Relaxed structures from a DFT study of an adlayer of acac on Si-terminated IrSi(011) (axes b < a < c)

They can include metastable forms and reference structures, such as a clean host or a free molecule. Learned potentials proposed many of the starting structures, and made any amorphous part.

A slab (C5H7Ir48O2Si48), relaxed in rev-vdW-DF2 with the first 48 atoms held:
110
Lattice="13.176 0 0 -5.5698 11.9409 0 0 0 27.5" pbc="T T F"
Si 6.923 2.416 6
Si -0.296 2.818 6
Si 2.237 5.401 6
Si 8.194 5.803 6
Si -2.449 8.386 6
Si 3.507 8.788 6
Si 6.04 11.371 6
Si -1.179 11.774 6
Ir 0.398 0.6 6.788
Ir 4.62 2.107 6.788
Ir 8.888 3.585 6.788
Ir -0.066 5.092 6.788
Ir 4.201 6.571 6.788
Ir 8.423 8.078 6.788
Ir -0.485 9.556 6.788
Ir 3.737 11.063 6.788
Ir 6.696 0.194 7.05
Ir 10.963 1.672 7.05
Ir 2.009 3.179 7.05
Ir 6.277 4.657 7.05
Ir -2.677 6.164 7.05
Ir 1.59 7.643 7.05
Ir 5.812 9.15 7.05
Ir -3.096 10.628 7.05
Si 2.703 0.961 7.837
Si 8.66 1.364 7.837
Si 11.193 3.947 7.837
Si 3.973 4.349 7.837
Si 6.506 6.932 7.837
Si -0.713 7.334 7.837
Si 1.82 9.917 7.837
Si 7.777 10.319 7.837
Si 12.434 0.724 8.916
Si 5.215 1.126 8.916
Si 7.747 3.709 8.916
Si 0.528 4.111 8.916
Si 3.061 6.694 8.916
Si 9.018 7.096 8.916
Si -1.625 9.68 8.916
Si 4.331 10.082 8.916
Ir 10.131 0.415 9.704
Ir 1.222 1.894 9.704
Ir 5.444 3.401 9.704
Ir 9.712 4.879 9.704
Ir 0.758 6.386 9.704
Ir 5.025 7.864 9.704
Ir -3.929 9.371 9.704
Ir 0.339 10.849 9.704
Ir 7.526 1.517 9.926
Ir -1.376 2.973 9.899
Ir 2.829 4.48 9.909
Ir -1.854 7.47 9.893
Ir 2.423 8.946 9.91
Ir 6.639 10.461 9.905
Ir -2.263 11.925 9.907
Ir 7.115 5.958 9.95
Si 3.503 2.273 10.742
Si 9.499 2.667 10.745
Si -1.176 5.247 10.734
Si 4.825 5.619 10.721
Si 7.313 8.257 10.708
Si 0.121 8.618 10.733
Si 2.622 11.227 10.73
Si -4.553 11.608 10.743
Si 0.098 2.134 11.886
Si 6.08 2.491 11.884
Si 8.621 5.049 11.891
Si 1.43 5.447 11.89
Si 3.891 8.092 11.863
Si -3.239 8.462 11.872
Si -0.787 11.077 11.88
Si 5.264 11.442 11.866
Ir 10.951 1.856 12.544
Ir -2.532 6.244 12.529
Ir 6.824 0.244 12.571
Ir 2.158 3.252 12.603
Ir 1.594 7.789 12.56
Ir 5.955 9.229 12.557
Ir -3.091 10.792 12.597
Ir 6.341 4.78 12.686
Ir 3.69 5.82 12.749
Ir 7.99 7.283 12.728
Ir 4.182 1.329 12.769
Ir -0.532 4.301 12.809
Ir -1.008 8.83 12.798
Ir 3.305 10.269 12.783
Ir 7.484 11.826 12.799
Ir 8.338 2.792 12.891
Si 5.637 7.024 13.334
Si 9.121 0.588 13.361
Si 1.852 1.048 13.427
Si -0.302 6.587 13.402
Si 8.203 9.562 13.391
Si 0.968 9.986 13.407
Si 4.376 3.614 13.598
Si 10.337 4.069 13.588
C 6.398 4.281 14.81
C 7.379 3.153 14.953
O 5.08 3.733 15.124
H 6.868 2.227 15.237
O 9.653 4.179 15.165
C 8.758 3.118 15.255
H 7.666 5.875 15.575
H 5.899 6.191 15.715
H 10.318 1.721 15.802
C 6.686 5.419 15.774
H 8.646 1.127 16.131
C 9.303 2.01 16.112
H 6.676 5.024 16.806
H 9.373 2.405 17.14

A slab (C5H7Ir48O2Si48), relaxed in rev-vdW-DF2 with the first 48 atoms held:
110
Lattice="13.176 0 0 -5.5698 11.9409 0 0 0 27.5" pbc="T T F"
Si 6.923 2.416 6
Si -0.296 2.818 6
Si 2.237 5.401 6
Si 8.194 5.803 6
Si -2.449 8.386 6
Si 3.507 8.788 6
Si 6.04 11.371 6
Si -1.179 11.774 6
Ir 0.398 0.6 6.788
Ir 4.62 2.107 6.788
Ir 8.888 3.585 6.788
Ir -0.066 5.092 6.788
Ir 4.201 6.571 6.788
Ir 8.423 8.078 6.788
Ir -0.485 9.556 6.788
Ir 3.737 11.063 6.788
Ir 6.696 0.194 7.05
Ir 10.963 1.672 7.05
Ir 2.009 3.179 7.05
Ir 6.277 4.657 7.05
Ir -2.677 6.164 7.05
Ir 1.59 7.643 7.05
Ir 5.812 9.15 7.05
Ir -3.096 10.628 7.05
Si 2.703 0.961 7.837
Si 8.66 1.364 7.837
Si 11.193 3.947 7.837
Si 3.973 4.349 7.837
Si 6.506 6.932 7.837
Si -0.713 7.334 7.837
Si 1.82 9.917 7.837
Si 7.777 10.319 7.837
Si 12.434 0.724 8.916
Si 5.215 1.126 8.916
Si 7.747 3.709 8.916
Si 0.528 4.111 8.916
Si 3.061 6.694 8.916
Si 9.018 7.096 8.916
Si -1.625 9.68 8.916
Si 4.331 10.082 8.916
Ir 10.131 0.415 9.704
Ir 1.222 1.894 9.704
Ir 5.444 3.401 9.704
Ir 9.712 4.879 9.704
Ir 0.758 6.386 9.704
Ir 5.025 7.864 9.704
Ir -3.929 9.371 9.704
Ir 0.339 10.849 9.704
Ir 7.515 1.495 9.907
Ir 2.835 4.486 9.897
Ir 7.106 5.954 9.908
Ir -1.855 7.474 9.904
Ir 2.42 8.938 9.912
Ir -2.244 11.933 9.901
Ir -1.385 2.969 9.959
Ir 6.665 10.499 9.98
Si 3.518 2.268 10.737
Si 9.484 2.649 10.722
Si -1.185 5.275 10.699
Si 4.811 5.624 10.736
Si 7.314 8.233 10.716
Si 0.127 8.621 10.743
Si 2.596 11.228 10.733
Si -4.492 11.61 10.697
Si 0.113 2.071 11.856
Si 6.109 2.447 11.897
Si 8.563 5.085 11.867
Si 1.431 5.456 11.874
Si 3.861 8.054 11.883
Si -3.255 8.443 11.871
Si -0.809 11.068 11.893
Si 5.13 11.395 11.858
Ir 2.132 3.232 12.526
Ir -2.554 6.231 12.548
Ir 5.903 9.16 12.538
Ir 6.815 0.25 12.6
Ir 6.269 4.778 12.568
Ir 1.566 7.784 12.6
Ir -3.145 10.797 12.561
Ir 11.016 1.754 12.684
Ir -0.528 4.28 12.716
Ir 7.341 11.706 12.715
Ir 4.136 1.299 12.803
Ir 8.373 2.814 12.784
Ir 3.658 5.811 12.791
Ir 7.971 7.27 12.767
Ir -1.035 8.822 12.79
Ir 3.252 10.252 12.764
Si 4.37 3.574 13.413
Si 10.303 4.037 13.361
Si -0.307 6.555 13.391
Si 5.631 6.973 13.404
Si 8.194 9.534 13.364
Si 0.931 9.984 13.437
Si 9.054 0.581 13.527
Si 1.812 1.011 13.528
C 12.884 0.459 14.736
C 11.688 1.512 14.717
O 0.952 1.111 14.997
H -1.005 2.436 15.078
O 9.506 0.624 15.281
C 10.594 1.202 15.643
H 6.194 10.739 15.611
H 7.975 10.588 15.713
C 7.13 11.294 15.766
H 7.149 11.725 16.783
C 10.655 1.629 17.067
H 10.155 2.615 17.129
H 11.687 1.759 17.415
H 10.096 0.938 17.711

A slab (C5H7Ir48O2Si48), relaxed in rev-vdW-DF2 with the first 48 atoms held:
110
Lattice="13.176 0 0 -5.5698 11.9409 0 0 0 27.5" pbc="T T F"
Si 6.923 2.416 6
Si -0.296 2.818 6
Si 2.237 5.401 6
Si 8.194 5.803 6
Si -2.449 8.386 6
Si 3.507 8.788 6
Si 6.04 11.371 6
Si -1.179 11.774 6
Ir 0.398 0.6 6.788
Ir 4.62 2.107 6.788
Ir 8.888 3.585 6.788
Ir -0.066 5.092 6.788
Ir 4.201 6.571 6.788
Ir 8.423 8.078 6.788
Ir -0.485 9.556 6.788
Ir 3.737 11.063 6.788
Ir 6.696 0.194 7.05
Ir 10.963 1.672 7.05
Ir 2.009 3.179 7.05
Ir 6.277 4.657 7.05
Ir -2.677 6.164 7.05
Ir 1.59 7.643 7.05
Ir 5.812 9.15 7.05
Ir -3.096 10.628 7.05
Si 2.703 0.961 7.837
Si 8.66 1.364 7.837
Si 11.193 3.947 7.837
Si 3.973 4.349 7.837
Si 6.506 6.932 7.837
Si -0.713 7.334 7.837
Si 1.82 9.917 7.837
Si 7.777 10.319 7.837
Si 12.434 0.724 8.916
Si 5.215 1.126 8.916
Si 7.747 3.709 8.916
Si 0.528 4.111 8.916
Si 3.061 6.694 8.916
Si 9.018 7.096 8.916
Si -1.625 9.68 8.916
Si 4.331 10.082 8.916
Ir 10.131 0.415 9.704
Ir 1.222 1.894 9.704
Ir 5.444 3.401 9.704
Ir 9.712 4.879 9.704
Ir 0.758 6.386 9.704
Ir 5.025 7.864 9.704
Ir -3.929 9.371 9.704
Ir 0.339 10.849 9.704
Ir 7.518 1.496 9.912
Ir 2.836 4.487 9.898
Ir 7.106 5.958 9.91
Ir -1.853 7.476 9.907
Ir 2.422 8.94 9.906
Ir -2.243 11.936 9.899
Ir 11.791 2.962 9.996
Ir 6.661 10.513 9.979
Si 3.517 2.271 10.738
Si 9.502 2.633 10.739
Si -1.185 5.282 10.715
Si 4.811 5.625 10.738
Si 7.312 8.242 10.717
Si 0.13 8.623 10.741
Si 2.601 11.235 10.738
Si -4.5 11.619 10.702
Si 0.11 2.093 11.886
Si 6.126 2.459 11.894
Si 8.566 5.103 11.859
Si 1.44 5.465 11.878
Si 3.873 8.067 11.878
Si -3.25 8.453 11.868
Si -0.786 11.077 11.889
Si 5.137 11.491 11.893
Ir 2.146 3.235 12.538
Ir 5.91 9.191 12.525
Ir -3.132 10.801 12.531
Ir 6.832 0.261 12.62
Ir 6.277 4.794 12.569
Ir -2.55 6.26 12.564
Ir 1.582 7.802 12.59
Ir -0.505 4.326 12.738
Ir 3.272 10.265 12.749
Ir 7.351 11.729 12.742
Ir 4.158 1.304 12.798
Ir 8.378 2.822 12.77
Ir 3.668 5.826 12.797
Ir 7.973 7.288 12.774
Ir -1.024 8.834 12.79
Ir 11.039 1.869 12.884
Si 4.384 3.584 13.414
Si 10.292 4.094 13.356
Si -0.291 6.584 13.402
Si 5.64 6.998 13.398
Si 8.201 9.553 13.361
Si 0.95 9.993 13.431
Si 1.861 0.995 13.531
Si 9.052 0.559 13.618
C -0.188 0.428 14.804
C 11.99 1.545 14.881
O 1.121 0.985 15.047
O 9.745 0.469 15.193
C 10.604 1.558 15.206
H -0.688 2.48 15.161
H 6.174 10.783 15.627
H 9.032 2.917 15.815
H 7.946 10.502 15.774
C 7.146 11.26 15.807
H 10.694 3.578 16.031
C 10.073 2.67 16.069
H 7.151 11.698 16.822
H 10.084 2.295 17.107

A slab (C5H7Ir48O2Si48), relaxed in rev-vdW-DF2 with the first 48 atoms held:
110
Lattice="13.176 0 0 -5.5698 11.9409 0 0 0 27.5" pbc="T T F"
Si 6.923 2.416 6
Si -0.296 2.818 6
Si 2.237 5.401 6
Si 8.194 5.803 6
Si -2.449 8.386 6
Si 3.507 8.788 6
Si 6.04 11.371 6
Si -1.179 11.774 6
Ir 0.398 0.6 6.788
Ir 4.62 2.107 6.788
Ir 8.888 3.585 6.788
Ir -0.066 5.092 6.788
Ir 4.201 6.571 6.788
Ir 8.423 8.078 6.788
Ir -0.485 9.556 6.788
Ir 3.737 11.063 6.788
Ir 6.696 0.194 7.05
Ir 10.963 1.672 7.05
Ir 2.009 3.179 7.05
Ir 6.277 4.657 7.05
Ir -2.677 6.164 7.05
Ir 1.59 7.643 7.05
Ir 5.812 9.15 7.05
Ir -3.096 10.628 7.05
Si 2.703 0.961 7.837
Si 8.66 1.364 7.837
Si 11.193 3.947 7.837
Si 3.973 4.349 7.837
Si 6.506 6.932 7.837
Si -0.713 7.334 7.837
Si 1.82 9.917 7.837
Si 7.777 10.319 7.837
Si 12.434 0.724 8.916
Si 5.215 1.126 8.916
Si 7.747 3.709 8.916
Si 0.528 4.111 8.916
Si 3.061 6.694 8.916
Si 9.018 7.096 8.916
Si -1.625 9.68 8.916
Si 4.331 10.082 8.916
Ir 10.131 0.415 9.704
Ir 1.222 1.894 9.704
Ir 5.444 3.401 9.704
Ir 9.712 4.879 9.704
Ir 0.758 6.386 9.704
Ir 5.025 7.864 9.704
Ir -3.929 9.371 9.704
Ir 0.339 10.849 9.704
Ir 7.519 1.499 9.893
Ir -1.38 2.975 9.91
Ir 2.836 4.49 9.905
Ir 7.11 5.955 9.907
Ir -1.847 7.487 9.926
Ir 2.427 8.944 9.899
Ir 6.633 10.451 9.909
Ir -2.258 11.929 9.95
Si 3.51 2.286 10.708
Si 9.494 2.647 10.733
Si -1.181 5.256 10.73
Si 4.82 5.637 10.744
Si 7.306 8.243 10.742
Si 0.126 8.637 10.745
Si 2.627 11.218 10.735
Si -4.547 11.59 10.721
Si 0.088 2.121 11.863
Si 6.135 2.492 11.872
Si 8.586 5.106 11.88
Si 1.46 5.472 11.866
Si 3.9 8.104 11.886
Si -3.292 8.461 11.884
Si -0.752 11.02 11.891
Si 5.233 11.417 11.89
Ir 6.841 0.274 12.529
Ir 1.578 7.827 12.544
Ir 10.967 1.818 12.56
Ir 2.152 3.258 12.557
Ir 6.282 4.822 12.596
Ir -2.549 6.214 12.571
Ir 5.961 9.222 12.602
Ir 4.187 1.313 12.728
Ir -3.032 10.751 12.686
Ir 7.493 11.79 12.749
Ir 8.365 2.86 12.798
Ir -0.498 4.298 12.782
Ir 3.68 5.856 12.799
Ir 7.985 7.3 12.768
Ir 3.271 10.272 12.809
Ir -1.035 8.763 12.891
Si 1.834 1.053 13.334
Si 9.071 0.616 13.402
Si 4.399 3.592 13.391
Si 10.341 4.015 13.407
Si -0.251 6.558 13.362
Si 5.656 7.019 13.427
Si 8.178 9.584 13.597
Si 0.964 10.039 13.588
C -2.976 10.251 14.81
C -1.994 9.123 14.953
O -4.293 9.701 15.123
H -2.504 8.198 15.238
O 0.28 10.152 15.165
C -0.615 9.09 15.255
H -1.71 11.845 15.577
H 2.092 0.219 15.715
H 0.945 7.693 15.803
C -2.69 11.388 15.774
H -0.727 7.1 16.133
C -0.07 7.982 16.113
H -2.701 10.993 16.806
H 0 8.378 17.142

A slab (C5H7Ir48O2Si48), relaxed in rev-vdW-DF2 with the first 48 atoms held:
110
Lattice="13.176 0 0 -5.5698 11.9409 0 0 0 27.5" pbc="T T F"
Si 6.923 2.416 6
Si -0.296 2.818 6
Si 2.237 5.401 6
Si 8.194 5.803 6
Si -2.449 8.386 6
Si 3.507 8.788 6
Si 6.04 11.371 6
Si -1.179 11.774 6
Ir 0.398 0.6 6.788
Ir 4.62 2.107 6.788
Ir 8.888 3.585 6.788
Ir -0.066 5.092 6.788
Ir 4.201 6.571 6.788
Ir 8.423 8.078 6.788
Ir -0.485 9.556 6.788
Ir 3.737 11.063 6.788
Ir 6.696 0.194 7.05
Ir 10.963 1.672 7.05
Ir 2.009 3.179 7.05
Ir 6.277 4.657 7.05
Ir -2.677 6.164 7.05
Ir 1.59 7.643 7.05
Ir 5.812 9.15 7.05
Ir -3.096 10.628 7.05
Si 2.703 0.961 7.837
Si 8.66 1.364 7.837
Si 11.193 3.947 7.837
Si 3.973 4.349 7.837
Si 6.506 6.932 7.837
Si -0.713 7.334 7.837
Si 1.82 9.917 7.837
Si 7.777 10.319 7.837
Si 12.434 0.724 8.916
Si 5.215 1.126 8.916
Si 7.747 3.709 8.916
Si 0.528 4.111 8.916
Si 3.061 6.694 8.916
Si 9.018 7.096 8.916
Si -1.625 9.68 8.916
Si 4.331 10.082 8.916
Ir 10.131 0.415 9.704
Ir 1.222 1.894 9.704
Ir 5.444 3.401 9.704
Ir 9.712 4.879 9.704
Ir 0.758 6.386 9.704
Ir 5.025 7.864 9.704
Ir -3.929 9.371 9.704
Ir 0.339 10.849 9.704
Ir 7.516 1.507 9.902
Ir -1.376 2.972 9.888
Ir 2.833 4.479 9.915
Ir 7.111 5.957 9.902
Ir -1.855 7.462 9.91
Ir -2.255 11.925 9.887
Ir 2.452 8.99 9.98
Ir 6.639 10.453 9.954
Si 3.514 2.256 10.723
Si 9.489 2.664 10.714
Si -1.181 5.245 10.733
Si 4.817 5.626 10.711
Si 7.328 8.227 10.749
Si 0.127 8.617 10.714
Si 2.605 11.269 10.726
Si -4.532 11.595 10.695
Si 5.169 11.405 11.837
Si 0.061 2.054 11.881
Si 6.107 2.416 11.879
Si 8.573 5.092 11.885
Si 1.419 5.401 11.879
Si 3.903 8.013 11.863
Si -3.276 8.417 11.886
Si -0.791 11.045 11.869
Ir 10.928 1.821 12.479
Ir 6.265 4.767 12.528
Ir 1.565 7.735 12.537
Ir -3.119 10.758 12.494
Ir 6.856 0.211 12.576
Ir 2.115 3.172 12.556
Ir -2.555 6.207 12.575
Ir 5.868 9.2 12.71
Ir 4.165 1.278 12.772
Ir 8.333 2.824 12.772
Ir -0.523 4.268 12.781
Ir 3.659 5.779 12.769
Ir 7.978 7.299 12.804
Ir -1.031 8.795 12.761
Ir 3.298 10.161 12.793
Ir 7.375 11.698 12.752
Si 1.799 0.939 13.379
Si 4.379 3.551 13.39
Si 10.315 3.976 13.403
Si -0.299 6.549 13.402
Si 5.657 6.924 13.384
Si 0.938 9.949 13.398
Si 9.051 0.639 13.515
Si 8.276 9.55 13.593
C 5.597 10.085 14.706
C 4.169 10.598 14.76
C 6.829 10.91 14.925
O 9.594 0.061 14.999
O 7.913 10.02 15.184
H 5.676 9.201 15.355
H 11.72 0.909 15.624
H 3.338 8.753 15.593
C 3.35 9.834 15.795
H 2.318 10.21 15.828
C 12.404 0.108 15.916
H 0.247 0.502 16.018
H 3.805 10.007 16.788
H 6.515 11.659 16.902

A slab (C10H14Ir48O4Si48), relaxed in rev-vdW-DF2 with the first 48 atoms held:
124
Lattice="13.176 0 0 -5.5698 11.9409 0 0 0 27.5" pbc="T T F"
Si 6.923 2.416 6
Si -0.296 2.818 6
Si 2.237 5.401 6
Si 8.194 5.803 6
Si -2.449 8.386 6
Si 3.507 8.788 6
Si 6.04 11.371 6
Si -1.179 11.774 6
Ir 0.398 0.6 6.788
Ir 4.62 2.107 6.788
Ir 8.888 3.585 6.788
Ir -0.066 5.092 6.788
Ir 4.201 6.571 6.788
Ir 8.423 8.078 6.788
Ir -0.485 9.556 6.788
Ir 3.737 11.063 6.788
Ir 6.696 0.194 7.05
Ir 10.963 1.672 7.05
Ir 2.009 3.179 7.05
Ir 6.277 4.657 7.05
Ir -2.677 6.164 7.05
Ir 1.59 7.643 7.05
Ir 5.812 9.15 7.05
Ir -3.096 10.628 7.05
Si 2.703 0.961 7.837
Si 8.66 1.364 7.837
Si 11.193 3.947 7.837
Si 3.973 4.349 7.837
Si 6.506 6.932 7.837
Si -0.713 7.334 7.837
Si 1.82 9.917 7.837
Si 7.777 10.319 7.837
Si 12.434 0.724 8.916
Si 5.215 1.126 8.916
Si 7.747 3.709 8.916
Si 0.528 4.111 8.916
Si 3.061 6.694 8.916
Si 9.018 7.096 8.916
Si -1.625 9.68 8.916
Si 4.331 10.082 8.916
Ir 10.131 0.415 9.704
Ir 1.222 1.894 9.704
Ir 5.444 3.401 9.704
Ir 9.712 4.879 9.704
Ir 0.758 6.386 9.704
Ir 5.025 7.864 9.704
Ir -3.929 9.371 9.704
Ir 0.339 10.849 9.704
Ir 7.526 1.513 9.936
Ir 7.121 5.955 9.942
Ir -1.859 7.475 9.888
Ir 2.421 8.942 9.895
Ir 6.633 10.45 9.905
Ir -2.268 11.911 9.899
Ir -1.353 3.015 9.966
Ir 2.824 4.468 9.952
Si 3.505 2.25 10.712
Si 9.503 2.662 10.717
Si -1.193 5.294 10.716
Si 4.845 5.619 10.668
Si 7.318 8.251 10.708
Si 0.112 8.62 10.724
Si 2.611 11.215 10.723
Si -4.544 11.582 10.731
Si 3.878 8.06 11.847
Si 0.088 2.01 11.861
Si 6.05 2.421 11.86
Si 8.615 5.019 11.882
Si 1.357 5.419 11.86
Si -3.251 8.402 11.884
Si -0.821 11.013 11.893
Si 5.232 11.366 11.864
Ir 10.901 1.754 12.497
Ir -2.506 6.176 12.538
Ir 1.575 7.745 12.488
Ir 6.775 0.184 12.557
Ir 6.318 4.737 12.627
Ir 5.943 9.177 12.559
Ir -3.115 10.736 12.59
Ir 4.111 1.282 12.734
Ir 2.067 3.265 12.693
Ir 3.663 5.776 12.652
Ir 7.975 7.226 12.714
Ir 8.293 2.723 12.85
Ir -0.583 4.11 12.802
Ir -1.025 8.742 12.798
Ir 3.263 10.209 12.766
Ir 7.468 11.752 12.761
Si 9.085 0.518 13.348
Si 5.596 6.972 13.312
Si 8.195 9.502 13.408
Si 0.932 9.916 13.409
Si 1.809 0.984 13.527
Si 4.379 3.562 13.483
Si -0.3 6.522 13.534
Si 10.272 4.015 13.554
C 1.635 3.795 14.738
C 6.33 4.242 14.754
C 0.176 4.41 14.786
C 7.275 3.087 14.876
O 0.234 5.828 14.994
H 6.748 2.163 15.136
O 4.987 3.727 15.056
O 9.535 4.115 15.116
H 2.276 4.622 15.087
C 8.656 3.032 15.163
O 1.726 1.428 15.281
H 7.628 5.794 15.548
C 1.871 2.657 15.637
H 10.195 1.619 15.75
C 6.638 5.357 15.737
H 5.87 6.148 15.684
H -0.766 2.719 15.781
C -0.65 3.806 15.909
C 9.181 1.928 16.043
H -1.64 4.267 15.967
H 8.515 1.052 16.061
H 6.617 4.947 16.764
H 3.512 2.983 16.868
H -0.145 4.009 16.87
C 2.415 2.878 17
H 9.239 2.333 17.069
H 2.057 3.817 17.44
H 2.22 2.019 17.654

A slab (C10H14Ir48O4Si48), relaxed in rev-vdW-DF2 with the first 48 atoms held:
124
Lattice="13.176 0 0 -5.5698 11.9409 0 0 0 27.5" pbc="T T F"
Si 6.923 2.416 6
Si -0.296 2.818 6
Si 2.237 5.401 6
Si 8.194 5.803 6
Si -2.449 8.386 6
Si 3.507 8.788 6
Si 6.04 11.371 6
Si -1.179 11.774 6
Ir 0.398 0.6 6.788
Ir 4.62 2.107 6.788
Ir 8.888 3.585 6.788
Ir -0.066 5.092 6.788
Ir 4.201 6.571 6.788
Ir 8.423 8.078 6.788
Ir -0.485 9.556 6.788
Ir 3.737 11.063 6.788
Ir 6.696 0.194 7.05
Ir 10.963 1.672 7.05
Ir 2.009 3.179 7.05
Ir 6.277 4.657 7.05
Ir -2.677 6.164 7.05
Ir 1.59 7.643 7.05
Ir 5.812 9.15 7.05
Ir -3.096 10.628 7.05
Si 2.703 0.961 7.837
Si 8.66 1.364 7.837
Si 11.193 3.947 7.837
Si 3.973 4.349 7.837
Si 6.506 6.932 7.837
Si -0.713 7.334 7.837
Si 1.82 9.917 7.837
Si 7.777 10.319 7.837
Si 12.434 0.724 8.916
Si 5.215 1.126 8.916
Si 7.747 3.709 8.916
Si 0.528 4.111 8.916
Si 3.061 6.694 8.916
Si 9.018 7.096 8.916
Si -1.625 9.68 8.916
Si 4.331 10.082 8.916
Ir 10.131 0.415 9.704
Ir 1.222 1.894 9.704
Ir 5.444 3.401 9.704
Ir 9.712 4.879 9.704
Ir 0.758 6.386 9.704
Ir 5.025 7.864 9.704
Ir -3.929 9.371 9.704
Ir 0.339 10.849 9.704
Ir 7.52 1.509 9.905
Ir -1.381 2.972 9.899
Ir 2.828 4.48 9.904
Ir 7.111 5.951 9.941
Ir -1.853 7.479 9.905
Ir 2.422 8.942 9.899
Ir 6.631 10.45 9.904
Ir -2.262 11.921 9.941
Si 3.502 2.284 10.71
Si 9.485 2.662 10.732
Si -1.188 5.246 10.725
Si 4.823 5.621 10.714
Si 7.305 8.254 10.71
Si 0.112 8.632 10.732
Si 2.615 11.216 10.724
Si -4.549 11.592 10.714
Si 0.071 2.106 11.865
Si 6.072 2.47 11.873
Si 8.607 5.024 11.885
Si 1.431 5.425 11.873
Si 3.874 8.076 11.865
Si -3.301 8.441 11.873
Si -0.765 10.994 11.885
Si 5.234 11.396 11.873
Ir 6.811 0.229 12.521
Ir 10.934 1.812 12.511
Ir -2.561 6.2 12.521
Ir 1.562 7.782 12.512
Ir 2.142 3.231 12.57
Ir 5.945 9.201 12.57
Ir 4.162 1.283 12.703
Ir 6.328 4.754 12.671
Ir 3.679 5.795 12.738
Ir 7.965 7.253 12.703
Ir -3.045 10.725 12.671
Ir 7.482 11.766 12.738
Ir -0.551 4.26 12.79
Ir 3.251 10.23 12.79
Ir 8.329 2.764 12.882
Ir -1.044 8.735 12.881
Si 9.088 0.552 13.347
Si 1.815 1.033 13.342
Si -0.285 6.523 13.346
Si 5.618 7.004 13.342
Si 4.359 3.567 13.566
Si 10.316 4.038 13.578
Si 8.162 9.538 13.567
Si 0.943 10.008 13.578
C 6.38 4.238 14.791
C -2.992 10.208 14.79
C 7.366 3.111 14.938
C -2.006 9.082 14.939
O 5.063 3.681 15.095
O -4.309 9.651 15.095
H 6.855 2.184 15.223
C 8.744 3.077 15.243
O 9.644 4.138 15.164
H -2.516 8.155 15.224
C -0.627 9.047 15.245
O 0.271 10.109 15.164
H 7.639 5.834 15.568
H -1.735 11.805 15.567
H 2.067 0.168 15.71
H 5.871 6.139 15.711
H 10.302 1.673 15.779
C 6.661 5.37 15.764
H 0.93 7.642 15.779
C -2.712 11.341 15.764
H 8.63 1.083 16.115
C 9.289 1.964 16.095
H -0.742 7.053 16.118
C -0.082 7.934 16.096
H 6.655 4.968 16.793
H -2.717 10.939 16.793
H 9.366 2.354 17.125
H -0.003 8.325 17.126

A slab (C10H14Ir48O4Si48), relaxed in rev-vdW-DF2 with the first 48 atoms held:
124
Lattice="13.176 0 0 -5.5698 11.9409 0 0 0 27.5" pbc="T T F"
Si 6.923 2.416 6
Si -0.296 2.818 6
Si 2.237 5.401 6
Si 8.194 5.803 6
Si -2.449 8.386 6
Si 3.507 8.788 6
Si 6.04 11.371 6
Si -1.179 11.774 6
Ir 0.398 0.6 6.788
Ir 4.62 2.107 6.788
Ir 8.888 3.585 6.788
Ir -0.066 5.092 6.788
Ir 4.201 6.571 6.788
Ir 8.423 8.078 6.788
Ir -0.485 9.556 6.788
Ir 3.737 11.063 6.788
Ir 6.696 0.194 7.05
Ir 10.963 1.672 7.05
Ir 2.009 3.179 7.05
Ir 6.277 4.657 7.05
Ir -2.677 6.164 7.05
Ir 1.59 7.643 7.05
Ir 5.812 9.15 7.05
Ir -3.096 10.628 7.05
Si 2.703 0.961 7.837
Si 8.66 1.364 7.837
Si 11.193 3.947 7.837
Si 3.973 4.349 7.837
Si 6.506 6.932 7.837
Si -0.713 7.334 7.837
Si 1.82 9.917 7.837
Si 7.777 10.319 7.837
Si 12.434 0.724 8.916
Si 5.215 1.126 8.916
Si 7.747 3.709 8.916
Si 0.528 4.111 8.916
Si 3.061 6.694 8.916
Si 9.018 7.096 8.916
Si -1.625 9.68 8.916
Si 4.331 10.082 8.916
Ir 10.131 0.415 9.704
Ir 1.222 1.894 9.704
Ir 5.444 3.401 9.704
Ir 9.712 4.879 9.704
Ir 0.758 6.386 9.704
Ir 5.025 7.864 9.704
Ir -3.929 9.371 9.704
Ir 0.339 10.849 9.704
Ir -1.378 2.966 9.947
Ir 2.828 4.493 9.891
Ir 7.105 5.951 9.893
Ir -1.861 7.465 9.904
Ir 2.416 8.925 9.904
Ir 3.349 0.034 9.972
Ir 7.51 1.481 9.958
Ir 6.655 10.483 9.969
Si 3.498 2.317 10.718
Si 9.507 2.647 10.681
Si -1.181 5.269 10.7
Si 4.801 5.629 10.726
Si 7.305 8.223 10.709
Si 0.138 8.598 10.728
Si 2.6 11.206 10.714
Si -4.501 11.605 10.669
Si 0.113 2.044 11.847
Si 5.107 11.346 11.842
Si 6.048 2.423 11.872
Si 8.552 5.058 11.853
Si 1.423 5.405 11.886
Si 3.831 8.011 11.899
Si -3.286 8.38 11.87
Si -0.8 10.959 11.87
Ir 2.157 3.173 12.535
Ir 6.253 4.747 12.493
Ir 5.864 9.12 12.519
Ir -3.182 10.71 12.516
Ir 11.007 1.727 12.63
Ir -2.567 6.187 12.551
Ir 1.548 7.739 12.596
Ir 6.728 0.27 12.735
Ir 8.352 2.772 12.7
Ir -0.538 4.237 12.705
Ir -1.05 8.754 12.746
Ir 3.191 10.225 12.747
Ir 7.315 11.657 12.672
Ir 4.086 1.124 12.789
Ir 3.645 5.737 12.795
Ir 7.934 7.224 12.754
Si 10.266 3.994 13.346
Si -0.313 6.507 13.405
Si 5.604 6.915 13.401
Si 8.164 9.485 13.359
Si 9.068 0.546 13.462
Si 1.752 0.951 13.491
Si 4.372 3.522 13.53
Si 0.892 9.918 13.533
C 12.815 0.397 14.69
C 11.669 1.502 14.679
C 6.231 0.761 14.765
C 4.781 1.42 14.79
O 0.9 1.007 14.976
H -0.981 2.406 15.028
O 4.875 2.832 15.005
H 6.874 1.57 15.149
O 9.467 0.651 15.227
O 0.738 10.333 15.289
H 6.049 10.722 15.546
C 10.546 1.272 15.579
H 7.818 10.517 15.711
C 6.996 11.252 15.729
C 0.818 11.559 15.671
H -1.838 11.699 15.742
C 3.885 0.841 15.873
H 2.909 1.339 15.879
H 6.99 11.699 16.74
H 4.339 1.035 16.861
H 10.1 2.857 16.887
C 10.542 1.843 16.954
C 1.161 11.749 17.109
H 2.234 11.511 17.221
H 6.566 0.839 17.441
H 11.557 1.953 17.354
H 9.911 1.252 17.631
H 0.603 11.039 17.736
